Relaxed structures from a DFT study of gaseous Ga(OH)2; name: dihydroxogallium

They can include metastable forms and fragments. An ion may have rearranged or come apart. Learned potentials proposed many of the starting structures.

The neutral form of Ga(OH)2 (1 Ga, 2 H and 2 O atoms, doublet), relaxed in ωB97X-D3(BJ):
5
pbc="F F F"
Ga 0.457 -0.302 0.191
O 0.593 1.039 -0.999
H 1.488 1.212 -1.303
O -1.225 -0.611 0.744
H -1.312 -1.338 1.367

The cation of Ga(OH)2 (1 Ga, 2 H and 2 O atoms, charge +1, singlet), relaxed in ωB97X-D3(BJ):
5
pbc="F F F"
Ga -0.08 0.009 -0.079
O 0.955 0.698 -1.233
H 1.551 1.422 -0.991
O -1.296 -0.66 0.898
H -1.131 -1.468 1.405

The anion of Ga(OH)2 (1 Ga, 2 H and 2 O atoms, charge -1, singlet), relaxed in ωB97X-D3(BJ):
5
pbc="F F F"
Ga 0.292 1.087 -0.277
O 0.147 -0.742 -0.864
H 0.433 -0.793 -1.78
O -0.349 0.698 1.463
H -0.523 -0.25 1.457
